Relaxed surfaces of Ba2TiTaO6 (Fm-3m)

Miller indices refer to the conventional cell with roughly a = 8.1 Å. A slab's termination, or an adsorbate's site, needn't be the most stable one. Unless it was free, the lattice is the bulk crystal's, which may come from another functional.

A (100) slab (6 Ba, 18 O, 3 Ta and 3 Ti atoms, net moment 2.5 μB), relaxed in r2SCAN with the first 10 atoms held:
30
Lattice="5.7332 0 0 0 5.7332 0 0 0 25.9466" pbc="T T F"
O 0 0 11.977
Ba 2.867 0 11.966
Ba 0 2.867 11.966
O 2.867 2.867 11.954
Ta 0 0 13.993
O 1.425 1.425 13.993
O 4.308 1.425 13.993
Ti 2.867 2.867 13.993
O 1.425 4.308 13.993
O 4.308 4.308 13.993
O 0 0 8.002
Ba 2.867 0 7.966
Ba 0 2.867 7.966
O 2.867 2.867 7.966
Ti 0 0 9.865
O 1.442 1.442 9.916
O 4.291 1.442 9.916
Ta 2.867 2.867 9.926
O 1.442 4.291 9.916
O 4.291 4.291 9.916
O 0 0 16.021
Ba 2.867 0 16.101
Ba 0 2.867 16.101
O 2.867 2.867 16.051
Ta 2.867 2.867 17.939
Ti 0 0 17.953
O 1.455 1.455 18.039
O 4.278 1.455 18.039
O 1.455 4.278 18.039
O 4.278 4.278 18.039

A (100) slab (6 Ba, 18 O, 3 Ta and 3 Ti atoms, net moment 2.8 μB), relaxed in r2SCAN:
30
Lattice="5.7332 0 0 0 5.7332 0 0 0 27.9619" pbc="T T F"
O 0 0 7.951
Ba 2.867 0 7.978
Ta 0 0 9.782
O 1.484 1.409 9.919
O 4.249 1.409 9.919
O 1.484 4.324 9.919
O 4.249 4.324 9.919
Ti 2.867 2.867 10.049
Ba 0 2.867 11.877
O 0 0 11.977
Ba 2.867 0 11.952
O 2.867 2.867 11.97
Ti 0 0 13.981
O 1.445 1.451 13.981
O 4.288 1.451 13.981
Ta 2.867 2.867 13.981
O 1.445 4.282 13.981
O 4.288 4.282 13.981
O 0 0 15.985
Ba 2.867 0 16.01
O 2.867 2.867 15.992
Ba 0 2.867 16.085
Ti 2.867 2.867 17.913
O 1.484 1.409 18.043
O 4.249 1.409 18.043
O 1.484 4.324 18.043
O 4.249 4.324 18.043
Ta 0 0 18.18
O 0 0 20.011
Ba 2.867 0 19.984

A (111) slab (12 Ba, 36 O, 6 Ta and 6 Ti atoms, net moment 5.7 μB), relaxed in r2SCAN:
60
Lattice="5.7332 0 0 0 9.9301 0 0 0 29.8433" pbc="T T F"
Ti 0 9.911 8.292
Ba 0 3.529 8.915
O 1.446 0.798 8.959
O 4.287 0.798 8.959
O 0 8.256 8.995
O 2.867 3.187 9.097
Ba 2.867 7.996 9.075
O 1.38 5.835 9.198
O 4.353 5.835 9.198
Ta 2.867 1.719 10.201
Ta 0 6.54 10.239
Ba 2.867 4.943 11.324
O 2.867 9.892 11.347
O 1.431 2.434 11.355
O 4.302 2.434 11.355
O 0 4.96 11.434
O 1.431 7.496 11.423
O 4.302 7.496 11.423
Ba 0 9.913 11.511
Ti 0 3.287 12.59
Ti 2.867 8.282 12.563
O 0 1.643 13.748
Ba 2.867 1.664 13.746
Ba 0 6.604 13.749
O 1.446 4.128 13.761
O 4.287 4.128 13.761
O 2.867 6.609 13.753
O 1.429 9.115 13.763
O 4.304 9.115 13.763
Ta 0 0 14.922
Ta 2.867 4.965 14.922
O 1.429 0.815 16.08
O 4.304 0.815 16.08
Ba 0 3.326 16.094
O 2.867 3.322 16.09
O 1.446 5.802 16.082
O 4.287 5.802 16.082
O 0 8.287 16.095
Ba 2.867 8.266 16.098
Ti 2.867 1.648 17.28
Ti 0 6.643 17.253
Ba 0 0.017 18.332
O 1.431 2.434 18.42
O 4.302 2.434 18.42
O 0 4.97 18.409
O 2.867 0.038 18.497
Ba 2.867 4.987 18.52
O 1.431 7.496 18.489
O 4.302 7.496 18.489
Ta 0 3.39 19.604
Ta 2.867 8.211 19.643
O 1.38 4.095 20.645
O 4.353 4.095 20.645
O 2.867 6.743 20.747
O 0 1.674 20.848
Ba 2.867 1.934 20.769
Ba 0 6.402 20.928
O 1.446 9.132 20.885
O 4.287 9.132 20.885
Ti 0 0.019 21.552

A (211) slab (14 Ba, 42 O, 7 Ta and 7 Ti atoms, net moment 6.7 μB), relaxed in r2SCAN:
70
Lattice="5.7332 0 0 0 14.0433 0 0 0 27.3947" pbc="T T F"
O 0 10.707 7.432
O 0 3.754 7.598
Ba 0 8.279 8.534
Ba 0 1.376 8.556
O 2.863 8.335 8.838
O 2.867 1.339 8.863
Ta 0 11.783 8.89
Ti 5.732 4.783 8.977
O 1.459 12.868 9.301
O 4.274 12.868 9.301
O 1.439 5.883 9.415
O 4.292 5.883 9.414
Ti 2.866 0.135 10.192
O 5.732 3.518 10.347
Ta 2.866 7.095 10.279
O 0 10.513 10.267
Ba 2.866 3.515 10.419
Ba 2.866 10.513 10.471
O 1.394 1.196 11.201
O 4.339 1.195 11.201
O 1.43 8.157 11.164
O 4.301 8.156 11.162
O 2.866 5.862 11.948
Ti 0 9.319 12.04
O 2.866 12.838 12.013
Ta 0 2.3 12.062
Ba -0.001 5.889 12.1
Ba 0 12.928 12.119
O 1.419 3.508 12.84
O 4.314 3.507 12.841
O 1.447 10.543 12.868
O 4.287 10.543 12.867
O 0 1.191 13.671
Ba 2.867 1.18 13.701
Ti 2.867 4.681 13.697
O 0 8.171 13.724
Ba 2.866 8.182 13.693
Ta 2.867 11.703 13.697
O 1.446 12.863 14.528
O 4.286 12.863 14.527
O 1.419 5.855 14.554
O 4.314 5.855 14.554
Ba 0.001 3.473 15.295
Ta 0 7.062 15.333
Ba 0 10.478 15.275
Ti 0 0.043 15.354
O 2.867 3.5 15.447
O 2.867 10.567 15.381
O 1.433 1.206 16.232
O 4.303 1.205 16.231
O 1.394 8.167 16.193
O 4.339 8.167 16.194
Ba 2.867 12.893 16.923
O 0.001 5.844 17.047
Ba 2.867 5.847 16.976
Ta 2.867 2.267 17.115
O 0 12.892 17.128
Ti 2.867 9.228 17.203
O 1.442 3.479 17.981
O 4.294 3.479 17.98
O 1.459 10.538 18.093
O 4.274 10.538 18.094
Ti 0.001 4.579 18.417
O 2.866 8.023 18.531
Ta 0 11.622 18.505
O 2.87 1.028 18.556
Ba 0 7.986 18.838
Ba 0 1.083 18.861
O 0 5.608 19.796
O 0 12.698 19.963

A (210) slab (12 Ba, 36 O, 6 Ta and 6 Ti atoms, net moment 5.9 μB), relaxed in r2SCAN:
60
Lattice="8.1079 0 0 -4.054 9.0649 0 0 0 26.6779" pbc="T T F"
O 4.026 3.915 7.899
Ba 2.029 8.321 8.056
O 2.017 5.648 8.737
O 4.214 0.91 8.883
O -0.16 1.021 8.906
O -2.009 5.458 8.913
Ta 4.036 5.414 8.952
Ti -0.088 5.609 9.055
Ba 2.071 2.574 9.263
O 4.025 7.348 9.545
Ba 6.018 2.738 9.64
O 0.028 7.338 9.695
Ti 0.02 0.094 10.454
O 0.091 4.388 10.467
O 2.032 0.1 10.614
Ta 4.004 0.088 10.595
O 3.976 4.624 10.635
O 2.016 9.045 10.661
O 4.05 1.866 11.498
O -0.003 1.811 11.563
Ba -2.059 6.441 11.586
Ba 2.029 6.412 11.584
O 6.118 3.669 12.346
Ta 0.018 3.58 12.402
O 2 3.627 12.447
O -0.039 8.199 12.408
Ti 4.039 3.615 12.458
O 4.089 8.096 12.47
O -0.005 5.446 13.239
Ba 6.094 0.897 13.323
Ba 2.014 0.916 13.355
O 4.059 5.432 13.439
O -0.035 2.782 14.208
Ti 0.015 7.263 14.22
O 2.054 7.251 14.231
O 4.093 2.679 14.27
O -2.064 7.209 14.332
Ta 4.036 7.298 14.276
O 0.003 0.002 15.115
Ba 6.113 4.436 15.091
Ba 2.025 4.466 15.093
O 0.004 9.012 15.18
O 2.038 1.833 16.017
O 0.078 6.254 16.043
Ta 4.104 1.725 16.083
O 6.075 1.713 16.064
Ti -0.02 1.719 16.224
O 3.963 6.49 16.21
O 4.026 3.54 16.983
Ba -1.964 8.139 17.038
O 0.029 3.53 17.133
Ba 1.983 8.304 17.415
Ti 4.142 5.269 17.623
Ta 0.018 5.464 17.726
O 0.16 0.792 17.772
O 3.894 0.903 17.795
O -2.045 5.42 17.765
O 2.037 5.23 17.94
Ba 2.025 2.557 18.622
O 0.028 6.963 18.779

A (110) slab (8 Ba, 24 O, 4 Ta and 4 Ti atoms, net moment 3.7 μB), relaxed in r2SCAN:
40
Lattice="5.7332 0 0 0 8.1079 0 0 0 27.2498" pbc="T T F"
O 1.415 0 8.075
O 4.318 0 8.075
Ba 0 1.89 9.125
Ba 0 6.218 9.125
Ta 2.867 0 9.177
O 2.867 2.077 9.392
O 2.867 6.031 9.392
Ti 2.867 4.054 9.607
O 1.327 4.054 10.639
O 4.407 4.054 10.639
O 1.43 0 10.849
O 4.303 0 10.849
Ti 0 0 12.122
O 0 2.048 12.164
Ba 2.867 1.963 12.205
Ta 0 4.054 12.193
O 0 6.06 12.164
Ba 2.867 6.145 12.205
O 1.437 4.054 13.536
O 4.296 4.054 13.536
O 1.429 0 13.714
O 4.304 0 13.714
Ba 0 2.091 15.045
Ba 0 6.017 15.045
Ta 2.867 0 15.057
O 2.867 2.006 15.086
Ti 2.867 4.054 15.128
O 2.867 6.102 15.086
O 1.436 4.054 16.401
O 4.297 4.054 16.401
O 1.54 0 16.611
O 4.193 0 16.611
Ti 0 0 17.643
O 0 1.977 17.858
O 0 6.131 17.858
Ba 2.867 2.164 18.125
Ta 0 4.054 18.073
Ba 2.867 5.944 18.125
O 1.451 4.054 19.175
O 4.282 4.054 19.175

A (100) slab (12 Ba, 36 O, 6 Ta and 6 Ti atoms, net moment 5.9 μB), relaxed in r2SCAN:
60
Lattice="5.7332 0 0 0 11.4663 0 0 0 27.9852" pbc="T T F"
Ba 0 8.556 8.04
O 2.867 8.775 7.956
O 0 11.205 7.958
Ba 2.867 11.376 8.009
Ti 0 0.032 9.742
O 1.507 1.463 9.779
O 4.226 1.463 9.779
O 1.454 4.27 9.927
O 4.279 4.27 9.927
O 1.418 7.189 9.913
O 4.315 7.189 9.913
Ta 2.867 8.499 9.852
Ti 0 5.577 10.024
O 1.45 10.017 9.965
O 4.283 10.017 9.965
Ta 2.867 2.894 10.067
Ba 0 2.829 11.949
O 2.867 2.819 11.919
Ba 0 8.614 11.945
Ba 2.867 11.382 11.93
O 0 0.075 11.97
O 0 5.764 11.984
Ba 2.867 5.787 11.964
O 2.867 8.566 11.982
Ta 0 0.007 13.958
O 1.416 1.427 14.021
O 4.318 1.427 14.021
Ti 2.867 2.867 13.993
O 1.416 4.306 13.964
O 4.318 4.306 13.964
Ta 0 5.726 14.027
O 1.42 7.141 14.019
O 4.313 7.141 14.019
Ti 2.867 8.6 13.993
O 1.42 10.059 13.966
O 4.313 10.059 13.966
Ba 0 2.904 16.036
O 0 5.658 16.015
Ba 0 8.586 16.04
O 2.867 8.633 16.004
O 0 11.435 16.001
Ba 2.867 11.412 16.021
O 2.867 2.914 16.066
Ba 2.867 5.817 16.055
Ta 2.867 2.839 17.918
Ti 0 0.156 17.961
O 1.45 7.183 18.02
O 4.283 7.183 18.02
O 1.454 1.463 18.058
O 4.279 1.463 18.058
Ta 2.867 8.7 18.133
O 1.418 10.011 18.072
O 4.315 10.011 18.072
O 1.507 4.271 18.206
O 4.226 4.271 18.206
Ti 0 5.701 18.243
Ba 0 8.644 19.945
Ba 2.867 5.824 19.977
O 0 5.994 20.027
O 2.867 8.425 20.029
